Relaxed point defects in CoPt3As8 (R-3)

Each is one defect in a periodic cell, named by the atoms that it adds and removes. Nearby atoms may have rearranged, and its site needn't be the most stable one. Unless it was free, the lattice is the bulk crystal's, which may come from another functional.

One interstitial H atom (As8CoHPt3), relaxed in r2SCAN with the lattice free:
13
Lattice="-4.231 -2.4428 -3.4201 -12.6929 -2.4428 -3.4202 -25.3858 0 -10.2605" pbc="T T T"
Co -29.575 -2.451 -13.656
As -31.681 -2.365 -12.431
H -29.575 -2.451 -12.198
As -26.443 -1.733 -11.537
Pt -27.447 -3.662 -10.285
As -21.113 -2.451 -9.759
As -24.365 -1.874 -9.011
As -17.827 -3.079 -8.117
As -21.113 -2.451 -7.37
Pt -18.995 -1.245 -6.865
As -15.755 -3.112 -5.59
As -10.608 -2.539 -4.697
Pt -8.436 -2.445 -3.445
